Relaxed crystal structures

Fe2Ir2Al (I4/mmm), relaxed in r2SCAN:
{"group": "I4/mmm", "cell": {"a": 2.931, "c": 15.386}, "sites": [["Al", "2a", 0, 0, 0], ["Ir", "4e", 0, 0, 0.3992], ["Fe", "4e", 0, 0, 0.2026]]}

Fe2NiIrAl (I4mm), relaxed in r2SCAN:
{"group": "I4mm", "cell": {"a": 2.916, "c": 14.637}, "sites": [["Al", "2a", 0, 0, 0], ["Ir", "2a", 0, 0, 0.6036], ["Fe", "2a", 0, 0, 0.2121], ["Fe", "2a", 0, 0, 0.8104], ["Ni", "2a", 0, 0, 0.4036]]}

CeFe3Al2 (Cmmm), relaxed in r2SCAN:
{"group": "Cmmm", "cell": {"a": 5.359, "b": 8.765, "c": 4.177}, "sites": [["Ce", "2a", 0, 0, 0], ["Fe", "2c", 0.5, 0, 0.5], ["Fe", "4i", 0, 0.3448, 0], ["Al", "4f", 0.25, 0.25, 0.5]]}

Fe2RuIrAl (I4mm), relaxed in r2SCAN:
{"group": "I4mm", "cell": {"a": 2.955, "c": 14.921}, "sites": [["Al", "2a", 0, 0, 0], ["Ir", "2a", 0, 0, 0.6023], ["Fe", "2a", 0, 0, 0.2058], ["Fe", "2a", 0, 0, 0.8019], ["Ru", "2a", 0, 0, 0.4013]]}

Fe2RhIrAl (I4mm), relaxed in r2SCAN:
{"group": "I4mm", "cell": {"a": 2.934, "c": 15.275}, "sites": [["Al", "2a", 0, 0, 0], ["Ir", "2a", 0, 0, 0.6011], ["Fe", "2a", 0, 0, 0.2035], ["Fe", "2a", 0, 0, 0.7992], ["Rh", "2a", 0, 0, 0.4003]]}

Fe2Ir2Al (I4/mmm), relaxed in PBE:
{"group": "I4/mmm", "cell": {"a": 2.946, "c": 15.406}, "sites": [["Al", "2a", 0, 0, 0], ["Ir", "4e", 0, 0, 0.3984], ["Fe", "4e", 0, 0, 0.2044]]}
